Relaxed structures from a DFT study of As on Si's site at the C core of the basal 30° Shockley partial in SiC (P63mc)

They can include metastable forms and reference structures, such as a clean host or a free molecule. Learned potentials proposed many of the starting structures, and made any amorphous part.

The defect in the dipole's cell (AsC448Si447, charge +1), relaxed in r2SCAN:
896
Lattice="19.1785 -20.1684 -0.681 18.2296 20.1684 0.7312 0 0 12.3107" pbc="T T T"
C 15.319 -0.327 0.019
C 19.04 -2.833 0.135
Si 15.455 -2.216 0.148
Si 20.808 -2.199 0.117
C 10.118 -0.37 0.105
Si 11.808 0.31 0.051
C 17.279 -17.957 0.2
Si 20.84 -17.33 0.213
C 15.544 -5.367 0.246
C 20.89 -5.352 0.232
Si 19.098 -4.728 0.213
C 13.695 -2.844 0.214
C 24.428 -2.799 0.178
Si 26.206 -2.136 0.193
C 15.558 -15.435 0.287
C 20.894 -15.441 0.261
Si 19.117 -14.808 0.266
C 19.144 -12.913 0.292
C 24.501 -12.918 0.328
Si 15.586 -12.288 0.32
Si 20.927 -12.287 0.296
C 15.591 -10.401 0.316
C 20.932 -10.397 0.303
Si 17.367 -9.77 0.296
Si 22.713 -9.76 0.327
C 12.029 -7.887 0.338
C 17.354 -7.876 0.273
C 22.703 -7.859 0.317
Si 15.574 -7.256 0.283
Si 20.914 -7.243 0.279
Si 13.762 -4.743 0.277
Si 24.47 -4.694 0.274
Si 10.189 -2.267 0.334
C 13.808 -12.905 0.358
Si 26.289 -12.295 0.377
C 10.258 -10.393 0.417
C 26.288 -10.395 0.394
Si 12.036 -9.774 0.364
Si 10.252 -7.28 0.395
Si 26.283 -7.206 0.396
C 10.244 -5.396 0.391
C 26.278 -5.296 0.359
Si 28.071 -9.758 0.461
C 28.066 -7.849 0.483
Si 8.471 -4.796 0.497
Si 29.896 -4.695 0.547
C 31.675 -5.346 0.602
C 8.464 -2.915 0.559
C 29.942 -2.799 0.606
C 3.22 -2.847 0.681
Si 4.991 -2.227 0.672
Si 31.757 -2.19 0.695
C 5.08 -0.328 0.789
C 31.886 -0.296 0.843
Si 3.327 0.313 0.804
Si 35.429 0.321 0.847
Si 8.587 0.296 0.911
Si 30.146 0.344 0.912
C 3.434 2.203 0.899
C 30.206 2.242 1.026
Si 7.036 2.822 0.999
Si 33.745 2.845 0.965
C 7.086 4.707 1.03
Si 5.3 5.352 0.988
C 8.826 2.166 1.085
Si 28.481 2.969 1.14
Si 32.021 5.373 1.067
C 10.694 7.237 1.149
C 28.493 4.824 1.159
Si 10.71 5.337 1.168
Si 26.711 5.416 1.236
C 26.71 7.293 1.226
Si 12.478 7.868 1.217
Si 28.49 7.9 1.166
C 12.467 9.764 1.223
Si 24.925 10.389 1.222
C 24.925 12.27 1.217
C 24.995 2.251 1.31
C 12.501 4.702 1.272
C 23.18 4.75 1.316
Si 16.076 5.352 1.323
Si 21.402 5.369 1.336
C 16.05 7.247 1.284
C 21.382 7.261 1.306
Si 17.827 7.876 1.303
Si 23.153 7.891 1.28
C 17.817 9.765 1.293
C 23.148 9.771 1.262
Si 14.251 10.397 1.266
Si 19.596 10.397 1.292
C 14.255 12.296 1.287
C 19.604 12.291 1.301
Si 12.474 12.929 1.254
Si 17.828 12.915 1.311
Si 23.155 12.899 1.269
C 17.855 14.806 1.345
C 23.17 14.784 1.304
Si 16.083 15.44 1.345
Si 21.408 15.426 1.344
Si 25.068 0.351 1.431
C 14.339 2.197 1.415
C 19.697 2.214 1.416
Si 12.536 2.809 1.364
Si 17.911 2.836 1.412
Si 23.22 2.862 1.365
C 17.861 4.725 1.35
C 16.138 17.335 1.408
Si 17.928 17.964 1.428
C 18.03 -0.321 1.537
C 23.335 -0.298 1.516
Si 19.789 0.32 1.512
C 18.015 19.859 1.509
C 12.666 -0.343 1.644
Si 14.443 0.304 1.568
C 19.94 -17.958 1.737
Si 18.173 -17.328 1.749
C 16.371 -2.842 1.689
C 21.722 -2.822 1.68
Si 18.133 -2.209 1.656
Si 23.495 -2.181 1.68
C 18.221 -15.439 1.8
Si 16.45 -14.805 1.825
Si 21.792 -14.809 1.811
C 21.82 -12.913 1.836
Si 18.253 -12.289 1.834
C 18.26 -10.401 1.835
Si 20.038 -9.766 1.837
C 14.691 -7.879 1.832
C 20.026 -7.87 1.819
Si 18.243 -7.251 1.805
C 12.887 -5.375 1.838
C 18.215 -5.362 1.762
C 23.577 -5.332 1.815
Si 16.43 -4.737 1.766
Si 21.776 -4.717 1.765
C 27.206 -2.719 1.814
Si 12.817 -2.227 1.763
C 16.474 -12.912 1.851
Si 12.926 -12.278 1.907
Si 23.605 -12.287 1.863
C 12.928 -10.398 1.895
C 23.61 -10.392 1.875
Si 14.702 -9.772 1.857
Si 25.392 -9.753 1.923
C 9.361 -7.899 1.941
C 25.386 -7.843 1.924
Si 12.91 -7.266 1.864
Si 23.594 -7.227 1.861
Si 11.109 -4.755 1.915
Si 27.189 -4.651 1.904
C 11.057 -2.825 1.906
Si 9.364 -9.779 1.962
Si 7.585 -7.288 2.014
Si 28.965 -7.218 2.04
C 7.59 -5.41 2.041
C 28.975 -5.314 2.055
Si 5.83 -4.762 2.111
Si 7.634 -2.272 2.15
Si 29.053 -2.157 2.146
Si 32.583 -4.719 2.165
C 5.86 -2.865 2.184
C 32.637 -2.823 2.234
Si 2.348 -2.21 2.233
Si 34.437 -2.2 2.275
C 2.428 -0.314 2.321
Si 0.674 0.32 2.335
Si 27.634 0.548 2.346
C 7.732 -0.375 2.352
C 34.532 -0.305 2.376
Si 5.975 0.297 2.352
Si 32.769 0.33 2.408
C 29.275 -0.292 2.456
C 6.114 2.185 2.492
C 32.852 2.219 2.5
Si 4.337 2.831 2.462
C 4.394 4.72 2.509
Si 31.097 2.86 2.567
C 31.129 4.748 2.612
Si 8.003 5.328 2.591
C 8.01 7.234 2.603
C 27.62 2.366 2.703
Si 9.785 2.758 2.684
C 9.796 4.668 2.664
Si 29.373 5.415 2.69
C 29.379 7.292 2.696
Si 9.794 7.868 2.674
C 9.787 9.767 2.692
Si 25.85 2.915 2.82
C 25.827 4.788 2.793
Si 13.402 5.344 2.808
Si 24.053 5.392 2.839
C 13.377 7.242 2.77
C 18.719 7.254 2.848
C 24.043 7.278 2.816
Si 15.157 7.872 2.814
Si 20.492 7.881 2.843
Si 25.819 7.896 2.771
C 15.145 9.764 2.81
C 20.484 9.767 2.828
C 25.816 9.771 2.751
Si 11.571 10.402 2.753
Si 16.927 10.397 2.831
Si 22.26 10.396 2.807
C 11.57 12.307 2.778
C 16.933 12.293 2.846
C 22.265 12.285 2.809
Si 15.154 12.919 2.836
Si 20.494 12.911 2.841
C 11.608 2.147 2.893
C 22.351 2.228 2.922
Si 15.244 2.831 2.939
Si 20.572 2.845 2.942
C 15.192 4.719 2.865
C 20.524 4.733 2.886
Si 18.743 5.36 2.883
C 15.181 14.811 2.869
C 20.516 14.799 2.876
Si 18.749 15.435 2.895
C 26.049 -0.248 2.985
Si 22.437 0.334 3.034
C 17.037 2.208 2.963
C 18.799 17.33 2.958
C 15.404 -0.332 3.09
C 20.686 -0.311 3.073
Si 17.147 0.312 3.062
C 19.037 -2.832 3.213
Si 15.487 -2.221 3.221
Si 20.805 -2.199 3.196
Si 11.793 0.258 3.243
C 17.28 -17.957 3.28
Si 20.84 -17.33 3.291
C 20.892 -15.441 3.34
Si 19.117 -14.808 3.344
C 15.559 -5.377 3.322
C 20.889 -5.352 3.311
Si 19.097 -4.728 3.29
C 13.739 -2.869 3.283
C 24.443 -2.786 3.254
Si 26.233 -2.117 3.277
C 15.559 -15.435 3.364
C 13.809 -12.906 3.435
C 19.143 -12.913 3.37
C 24.502 -12.92 3.404
Si 15.588 -12.29 3.397
Si 20.926 -12.288 3.375
C 15.593 -10.405 3.391
C 20.932 -10.397 3.381
Si 12.037 -9.78 3.439
Si 17.369 -9.773 3.374
Si 22.713 -9.76 3.406
C 12.032 -7.897 3.414
C 17.36 -7.88 3.35
C 22.702 -7.86 3.396
Si 15.582 -7.263 3.36
Si 20.914 -7.243 3.357
C 26.28 -5.296 3.435
Si 13.782 -4.761 3.352
Si 24.475 -4.688 3.351
C 10.257 -10.395 3.493
C 26.288 -10.397 3.472
Si 28.07 -9.759 3.539
Si 10.252 -7.297 3.465
Si 26.283 -7.206 3.473
C 10.246 -5.424 3.462
C 28.066 -7.849 3.561
Si 8.475 -4.808 3.575
Si 29.894 -4.696 3.63
C 8.475 -2.932 3.645
Si 10.227 -2.324 3.557
C 31.674 -5.347 3.68
C 29.938 -2.801 3.696
Si 4.99 -2.226 3.745
C 3.219 -2.848 3.754
Si 31.752 -2.185 3.78
C 5.066 -0.329 3.856
C 31.866 -0.292 3.938
Si 3.324 0.314 3.875
Si 8.589 0.263 3.909
Si 35.433 0.321 3.929
Si 30.105 0.352 4.007
C 3.431 2.204 3.979
Si 33.746 2.845 4.044
C 10.225 -0.514 4.114
C 8.817 2.142 4.139
C 30.208 2.24 4.11
Si 7.039 2.812 4.065
C 7.086 4.701 4.103
Si 5.302 5.35 4.063
Si 32.022 5.372 4.145
Si 7.111 7.869 4.135
Si 28.476 2.924 4.226
C 28.488 4.8 4.241
Si 10.707 5.315 4.225
C 10.693 7.224 4.22
Si 28.488 7.9 4.242
C 12.506 4.697 4.335
Si 26.713 5.41 4.314
C 26.711 7.289 4.303
Si 12.476 7.864 4.294
C 12.466 9.761 4.301
C 23.148 9.77 4.339
Si 14.251 10.396 4.344
Si 24.925 10.388 4.297
C 24.925 12.269 4.289
Si 12.473 12.928 4.332
Si 23.156 12.898 4.343
C 24.995 2.26 4.385
Si 12.547 2.806 4.415
Si 23.22 2.863 4.44
C 17.863 4.725 4.431
C 23.179 4.75 4.393
Si 16.078 5.353 4.403
Si 21.402 5.369 4.414
C 16.051 7.248 4.364
C 21.381 7.261 4.383
Si 17.828 7.877 4.382
Si 23.152 7.89 4.357
C 17.818 9.766 4.371
Si 19.596 10.397 4.37
C 14.254 12.295 4.364
C 19.603 12.291 4.38
Si 17.828 12.915 4.39
C 17.855 14.805 4.425
C 23.171 14.784 4.377
Si 16.084 15.44 4.424
Si 21.408 15.426 4.42
Si 25.107 0.368 4.492
C 14.361 2.195 4.479
C 19.7 2.215 4.497
Si 17.915 2.837 4.494
C 16.139 17.335 4.487
Si 17.929 17.964 4.509
C 18.038 -0.319 4.63
C 23.354 -0.289 4.577
Si 14.546 0.3 4.619
Si 19.793 0.32 4.598
C 18.019 19.859 4.596
Si 18.138 -2.209 4.74
C 12.86 -0.371 4.676
C 19.948 -17.962 4.82
Si 18.177 -17.331 4.83
C 18.218 -5.364 4.842
Si 16.434 -4.74 4.846
Si 21.778 -4.715 4.842
C 16.378 -2.844 4.776
C 21.724 -2.819 4.756
Si 12.879 -2.268 4.829
Si 23.499 -2.173 4.753
C 18.224 -15.441 4.879
Si 16.452 -14.807 4.904
Si 21.796 -14.811 4.889
C 16.474 -12.914 4.93
C 21.821 -12.915 4.913
Si 18.254 -12.291 4.913
Si 23.608 -12.292 4.941
C 18.26 -10.403 4.914
Si 14.709 -9.782 4.935
Si 20.038 -9.768 4.916
C 14.706 -7.898 4.909
C 20.027 -7.872 4.898
Si 12.932 -7.296 4.941
Si 18.244 -7.254 4.884
Si 23.595 -7.228 4.937
C 12.93 -5.428 4.913
C 23.578 -5.333 4.889
C 27.197 -2.729 4.895
Si 12.927 -12.28 4.984
C 12.93 -10.402 4.972
C 23.61 -10.395 4.954
Si 9.365 -9.784 5.04
Si 25.393 -9.755 5
C 9.363 -7.905 5.02
C 25.386 -7.844 5.002
Si 11.158 -4.854 4.982
Si 27.187 -4.654 4.982
C 11.176 -3.023 4.962
Si 7.585 -7.3 5.087
Si 28.964 -7.22 5.118
C 7.586 -5.431 5.109
C 28.973 -5.318 5.134
Si 5.83 -4.77 5.183
Si 32.585 -4.721 5.242
Si 7.608 -2.272 5.202
Si 29.023 -2.146 5.225
C 5.85 -2.88 5.253
C 32.642 -2.826 5.309
Si 2.361 -2.211 5.314
C 7.629 -0.374 5.342
Si 34.439 -2.2 5.352
C 2.463 -0.315 5.416
Si 0.691 0.317 5.422
Si 5.953 0.301 5.418
C 29.164 -0.262 5.517
C 34.536 -0.305 5.452
Si 32.78 0.331 5.477
Si 4.347 2.832 5.538
C 6.117 2.186 5.567
C 32.855 2.22 5.578
Si 31.1 2.862 5.641
C 4.397 4.719 5.586
Si 9.814 2.751 5.72
C 9.803 4.659 5.73
C 31.131 4.75 5.69
Si 8.008 5.317 5.662
C 8.011 7.225 5.68
Si 9.794 7.857 5.749
C 10.279 -0.532 5.824
C 27.591 2.37 5.776
Si 29.374 5.417 5.759
C 13.374 7.235 5.847
C 29.379 7.293 5.771
Si 25.818 7.896 5.848
C 9.788 9.761 5.769
C 25.815 9.77 5.828
Si 11.57 10.399 5.831
C 11.649 2.154 5.938
Si 25.836 2.925 5.895
C 15.189 4.716 5.945
C 25.821 4.794 5.873
Si 13.396 5.336 5.883
Si 24.05 5.395 5.917
C 18.72 7.254 5.926
C 24.041 7.279 5.894
Si 15.155 7.87 5.892
Si 20.493 7.881 5.921
C 15.144 9.762 5.888
C 20.485 9.767 5.906
Si 16.926 10.395 5.909
Si 22.261 10.396 5.884
C 11.569 12.305 5.856
C 16.933 12.292 5.924
C 22.267 12.286 5.887
Si 15.154 12.918 5.913
Si 20.496 12.911 5.919
C 15.182 14.809 5.946
C 25.944 -0.285 6.041
C 17.033 2.207 6.044
C 22.355 2.228 6.001
Si 15.239 2.828 6.015
Si 20.575 2.845 6.022
C 20.525 4.733 5.965
Si 18.745 5.36 5.963
C 20.52 14.8 5.955
Si 18.752 15.436 5.974
C 18.806 17.332 6.038
Si 11.896 0.261 6.113
Si 22.45 0.334 6.106
Si 27.589 0.551 6.139
C 15.4 -0.331 6.198
C 20.697 -0.311 6.154
Si 17.146 0.312 6.16
C 19.042 -2.832 6.295
C 24.426 -2.799 6.333
Si 15.492 -2.221 6.312
Si 20.809 -2.199 6.275
Si 26.205 -2.136 6.348
C 17.279 -17.958 6.358
Si 20.854 -17.337 6.373
C 15.558 -15.436 6.443
C 20.901 -15.448 6.419
Si 19.122 -14.812 6.423
C 19.147 -12.916 6.448
C 17.362 -7.881 6.43
Si 15.583 -7.266 6.438
Si 20.915 -7.243 6.435
C 15.563 -5.379 6.403
C 20.891 -5.353 6.388
Si 13.785 -4.768 6.433
Si 19.099 -4.728 6.37
Si 24.469 -4.694 6.43
C 13.746 -2.873 6.38
Si 10.261 -2.35 6.429
C 13.809 -12.906 6.515
C 24.507 -12.931 6.482
Si 15.588 -12.291 6.477
Si 20.93 -12.292 6.453
C 15.594 -10.407 6.473
C 20.933 -10.4 6.46
C 26.289 -10.401 6.55
Si 12.039 -9.785 6.519
Si 17.37 -9.774 6.453
Si 22.714 -9.762 6.484
C 12.037 -7.905 6.493
C 22.703 -7.861 6.473
Si 10.256 -7.311 6.549
C 10.255 -5.447 6.539
C 26.278 -5.296 6.514
C 10.258 -10.398 6.572
Si 28.07 -9.762 6.616
C 28.065 -7.851 6.638
Si 26.283 -7.207 6.551
Si 8.488 -4.833 6.624
Si 29.895 -4.695 6.703
C 8.509 -2.972 6.653
Si 8.763 0.228 6.71
C 31.674 -5.347 6.757
C 3.235 -2.844 6.836
C 29.942 -2.799 6.762
Si 5.017 -2.229 6.821
Si 31.756 -2.19 6.85
C 5.16 -0.336 6.981
C 31.884 -0.296 6.998
Si 3.375 0.307 6.982
Si 35.429 0.321 7.006
Si 30.145 0.344 7.067
C 3.458 2.195 7.064
Si 7.086 2.78 7.125
Si 33.746 2.844 7.122
Si 5.315 5.334 7.138
C 8.878 2.1 7.184
C 30.205 2.242 7.181
C 7.104 4.678 7.179
Si 32.021 5.372 7.223
Si 7.114 7.864 7.212
Si 28.481 2.968 7.295
C 28.492 4.824 7.315
Si 10.699 5.3 7.303
C 10.689 7.213 7.299
Si 28.489 7.897 7.321
C 12.497 4.69 7.416
Si 26.711 5.415 7.391
C 16.051 7.247 7.441
C 26.709 7.292 7.381
Si 12.473 7.859 7.371
Si 23.153 7.89 7.436
C 12.464 9.757 7.378
C 17.817 9.765 7.449
C 23.148 9.769 7.418
Si 14.249 10.393 7.421
Si 19.596 10.396 7.448
Si 24.925 10.387 7.375
C 14.253 12.293 7.442
C 24.927 12.267 7.368
Si 12.473 12.927 7.409
Si 23.158 12.898 7.422
C 24.995 2.251 7.467
Si 12.534 2.799 7.481
Si 23.22 2.862 7.521
C 17.861 4.725 7.509
C 23.18 4.75 7.472
Si 16.076 5.352 7.481
Si 21.402 5.369 7.493
C 21.382 7.261 7.462
Si 17.828 7.876 7.459
C 19.604 12.291 7.457
Si 17.828 12.915 7.468
C 17.856 14.805 7.502
C 23.176 14.784 7.456
Si 16.084 15.439 7.501
Si 21.414 15.427 7.498
Si 25.069 0.351 7.587
C 14.339 2.191 7.558
C 19.698 2.215 7.576
Si 17.912 2.837 7.573
C 16.139 17.335 7.565
Si 17.928 17.963 7.586
C 12.691 -0.364 7.725
C 18.04 -0.32 7.715
C 23.336 -0.298 7.674
Si 14.461 0.299 7.698
Si 19.795 0.32 7.679
C 18.015 19.858 7.672
C 21.722 -2.822 7.838
Si 18.139 -2.209 7.822
Si 23.495 -2.181 7.836
C 19.948 -17.963 7.893
Si 18.177 -17.331 7.905
C 18.218 -5.364 7.921
Si 16.434 -4.739 7.926
Si 21.777 -4.717 7.922
C 16.379 -2.844 7.861
Si 12.829 -2.253 7.898
C 18.225 -15.442 7.955
Si 16.452 -14.807 7.981
Si 21.807 -14.823 7.967
C 16.475 -12.914 8.008
C 21.828 -12.923 7.991
Si 18.255 -12.292 7.991
Si 23.612 -12.296 8.017
C 18.26 -10.403 7.992
C 23.612 -10.398 8.031
Si 14.704 -9.777 8.013
Si 20.038 -9.768 7.994
C 14.697 -7.887 7.987
C 20.027 -7.872 7.976
Si 12.918 -7.28 8.018
Si 18.244 -7.253 7.962
Si 23.595 -7.228 8.016
C 12.901 -5.396 7.992
C 23.577 -5.333 7.971
Si 11.124 -4.799 8.05
C 11.085 -2.9 8.019
C 27.206 -2.719 7.969
Si 12.926 -12.28 8.064
C 12.929 -10.402 8.053
Si 9.365 -9.784 8.12
Si 25.393 -9.756 8.077
C 9.363 -7.907 8.101
C 25.386 -7.845 8.079
Si 27.189 -4.651 8.059
Si 7.588 -7.297 8.165
Si 28.965 -7.219 8.195
C 7.597 -5.424 8.185
C 28.975 -5.314 8.21
Si 7.708 -2.345 8.228
Si 5.843 -4.767 8.258
Si 32.583 -4.72 8.321
C 5.897 -2.861 8.323
Si 29.052 -2.158 8.301
C 8.23 -0.53 8.308
C 32.636 -2.823 8.389
Si 2.36 -2.212 8.386
Si 34.436 -2.2 8.43
C 2.447 -0.317 8.478
C 34.528 -0.305 8.531
Si 0.685 0.317 8.491
Si 6.165 0.27 8.533
Si 27.634 0.548 8.501
C 29.275 -0.292 8.612
Si 32.767 0.329 8.563
Si 4.383 2.803 8.618
C 6.207 2.152 8.658
C 32.851 2.219 8.655
Si 31.096 2.86 8.722
C 4.42 4.697 8.665
Si 8.008 5.309 8.741
Si 9.805 2.718 8.805
C 9.79 4.636 8.819
C 31.129 4.749 8.768
Si 29.372 5.414 8.846
C 8.01 7.22 8.759
Si 9.792 7.857 8.825
C 9.787 9.76 8.845
C 27.62 2.366 8.858
C 25.827 4.788 8.949
C 13.373 7.234 8.924
C 29.379 7.292 8.853
Si 25.818 7.896 8.927
C 25.815 9.77 8.907
Si 11.569 10.398 8.908
C 11.569 12.304 8.933
C 11.61 2.147 9.017
Si 25.851 2.915 8.976
C 15.184 4.713 9.02
C 20.524 4.734 9.043
Si 13.393 5.335 8.959
Si 18.743 5.36 9.041
Si 24.054 5.392 8.995
C 18.719 7.254 9.004
C 24.043 7.277 8.972
Si 15.154 7.869 8.969
Si 20.493 7.881 8.999
C 15.143 9.761 8.966
C 20.485 9.768 8.984
Si 16.926 10.395 8.986
Si 22.261 10.396 8.962
C 16.932 12.292 9.001
C 22.268 12.285 8.964
Si 15.153 12.918 8.991
Si 20.496 12.911 8.996
C 15.18 14.81 9.024
C 20.521 14.8 9.031
C 26.05 -0.248 9.14
Si 11.681 0.264 9.146
C 17.022 2.206 9.12
C 22.35 2.228 9.079
Si 15.228 2.825 9.092
Si 20.571 2.846 9.1
Si 18.753 15.435 9.05
C 18.806 17.33 9.113
C 9.75 -0.529 9.192
C 20.688 -0.312 9.236
Si 17.121 0.311 9.228
Si 22.438 0.334 9.193
C 15.356 -0.332 9.256
C 17.279 -17.958 9.433
Si 20.852 -17.337 9.443
Si 19.098 -4.728 9.449
C 13.713 -2.855 9.449
C 19.039 -2.833 9.376
C 24.444 -2.787 9.41
Si 15.469 -2.221 9.383
Si 20.806 -2.199 9.355
Si 26.233 -2.117 9.432
C 15.559 -15.435 9.519
C 20.901 -15.447 9.494
Si 19.122 -14.812 9.499
C 19.147 -12.916 9.525
Si 20.93 -12.291 9.529
C 15.592 -10.403 9.55
C 20.933 -10.4 9.536
Si 17.368 -9.772 9.53
C 17.357 -7.878 9.507
Si 15.577 -7.259 9.516
Si 20.914 -7.243 9.513
C 15.55 -5.371 9.48
C 20.889 -5.353 9.467
Si 13.77 -4.753 9.51
Si 24.476 -4.688 9.507
C 13.809 -12.905 9.592
C 24.509 -12.931 9.561
Si 15.587 -12.289 9.554
C 26.289 -10.399 9.626
Si 12.037 -9.778 9.597
Si 22.713 -9.762 9.56
C 12.031 -7.893 9.571
C 22.703 -7.862 9.551
Si 10.253 -7.293 9.624
Si 26.283 -7.207 9.627
C 10.242 -5.415 9.617
C 26.28 -5.297 9.59
Si 10.157 -2.362 9.563
C 10.257 -10.394 9.652
Si 28.071 -9.761 9.693
C 28.066 -7.851 9.715
Si 8.46 -4.831 9.734
C 31.674 -5.347 9.835
Si 29.894 -4.696 9.785
C 8.437 -2.971 9.8
C 3.238 -2.845 9.905
C 29.938 -2.801 9.851
Si 5.02 -2.233 9.888
Si 31.751 -2.186 9.935
C 5.14 -0.336 9.99
Si 3.36 0.307 10.013
C 31.864 -0.292 10.093
Si 35.431 0.321 10.081
C 3.456 2.195 10.13
Si 30.104 0.352 10.162
Si 7.078 2.784 10.249
Si 33.746 2.845 10.198
Si 5.316 5.335 10.221
C 30.208 2.24 10.265
C 7.112 4.679 10.268
Si 32.022 5.372 10.3
Si 7.114 7.868 10.289
C 8.929 2.19 10.404
Si 28.476 2.925 10.382
C 28.488 4.8 10.397
Si 10.7 5.313 10.382
C 10.689 7.221 10.373
Si 12.474 7.861 10.448
Si 28.489 7.901 10.399
C 24.928 12.272 10.448
C 24.995 2.26 10.54
C 12.493 4.691 10.489
C 23.18 4.751 10.549
Si 26.713 5.41 10.469
C 16.049 7.246 10.518
C 21.382 7.262 10.539
C 26.711 7.29 10.459
Si 17.827 7.876 10.537
Si 23.153 7.891 10.513
C 12.465 9.759 10.456
C 17.817 9.765 10.526
C 23.149 9.771 10.495
Si 14.249 10.394 10.499
Si 19.596 10.397 10.525
Si 24.926 10.39 10.454
C 14.254 12.294 10.52
C 19.604 12.291 10.534
Si 12.473 12.928 10.486
Si 17.828 12.915 10.545
Si 23.159 12.9 10.498
C 23.178 14.787 10.529
Si 25.108 0.369 10.647
C 14.326 2.192 10.634
Si 12.524 2.801 10.571
Si 17.906 2.835 10.649
Si 23.221 2.863 10.596
C 17.859 4.724 10.586
Si 16.073 5.35 10.558
Si 21.403 5.37 10.569
C 17.856 14.805 10.579
Si 16.084 15.439 10.578
Si 21.414 15.427 10.573
C 16.14 17.335 10.641
C 23.356 -0.289 10.733
As 9.117 0.272 10.741
Si 14.413 0.3 10.748
C 19.693 2.214 10.653
Si 17.929 17.963 10.661
C 18.016 19.858 10.744
C 12.614 -0.345 10.779
C 18.018 -0.321 10.786
Si 19.781 0.319 10.754
C 16.362 -2.839 10.934
C 21.727 -2.82 10.912
Si 18.128 -2.209 10.897
Si 23.5 -2.174 10.908
C 19.947 -17.962 10.967
Si 18.176 -17.331 10.981
C 18.224 -15.441 11.032
Si 21.796 -14.811 11.044
Si 18.241 -7.251 11.04
C 18.212 -5.361 10.998
C 23.578 -5.333 11.045
Si 16.425 -4.735 11.003
Si 21.779 -4.715 10.998
Si 12.802 -2.234 10.971
Si 16.451 -14.806 11.058
C 16.474 -12.913 11.085
C 21.822 -12.914 11.069
Si 12.926 -12.276 11.14
Si 18.254 -12.29 11.067
Si 23.609 -12.291 11.094
C 12.928 -10.397 11.13
C 18.259 -10.401 11.069
C 23.611 -10.395 11.107
Si 14.703 -9.772 11.091
Si 20.037 -9.767 11.07
C 14.693 -7.882 11.065
C 20.025 -7.871 11.053
Si 12.915 -7.271 11.097
Si 23.595 -7.228 11.092
C 12.893 -5.386 11.069
Si 11.116 -4.785 11.135
Si 27.187 -4.654 11.138
C 11.07 -2.893 11.101
C 27.197 -2.729 11.05
Si 9.366 -9.776 11.198
Si 25.393 -9.754 11.154
C 9.364 -7.893 11.18
C 25.386 -7.844 11.156
Si 7.584 -7.295 11.252
Si 28.965 -7.219 11.273
C 7.584 -5.423 11.283
C 28.973 -5.318 11.289
Si 5.825 -4.772 11.344
Si 32.585 -4.72 11.397
C 5.84 -2.879 11.418
Si 7.594 -2.294 11.38
Si 29.023 -2.146 11.38
C 32.641 -2.826 11.464
Si 2.362 -2.212 11.462
Si 34.439 -2.2 11.506
C 2.459 -0.315 11.544
C 7.618 -0.388 11.643
C 34.535 -0.306 11.605
Si 0.687 0.316 11.563
Si 5.937 0.313 11.574
Si 32.779 0.331 11.632
C 29.164 -0.262 11.673
C 6.122 2.188 11.73
C 32.855 2.22 11.732
Si 4.343 2.834 11.695
C 4.399 4.719 11.743
Si 31.1 2.862 11.796
C 31.131 4.75 11.845
Si 8.006 5.334 11.83
C 8.008 7.235 11.837
C 27.591 2.37 11.932
C 9.807 4.709 11.92
Si 29.374 5.417 11.915
C 29.38 7.294 11.927
Si 9.795 7.863 11.905
C 9.788 9.764 11.923
Si 9.834 2.839 11.973
C 25.822 4.795 12.028
Si 13.391 5.334 12.04
C 13.371 7.235 12.002
C 24.042 7.28 12.049
Si 15.154 7.869 12.046
Si 25.819 7.898 12.004
C 15.143 9.762 12.043
C 25.817 9.774 11.985
Si 11.571 10.401 11.986
Si 22.262 10.397 12.039
C 11.57 12.306 12.011
C 22.268 12.288 12.041
C 11.636 2.194 12.128
Si 25.836 2.925 12.051
C 15.182 4.712 12.098
C 20.525 4.733 12.119
Si 18.744 5.36 12.116
Si 24.051 5.396 12.072
C 18.719 7.254 12.081
Si 20.493 7.881 12.076
C 20.485 9.768 12.061
Si 16.926 10.395 12.063
C 16.933 12.292 12.078
Si 15.154 12.918 12.068
Si 20.496 12.912 12.073
C 15.182 14.809 12.101
C 20.521 14.801 12.107
Si 18.753 15.436 12.127
C 25.945 -0.285 12.196
C 17.018 2.205 12.197
C 22.354 2.228 12.155
Si 15.223 2.823 12.172
Si 20.573 2.845 12.175
C 18.807 17.331 12.189
C 20.695 -0.312 12.304
Si 17.102 0.311 12.3
Si 22.449 0.334 12.258
Si 27.589 0.552 12.295
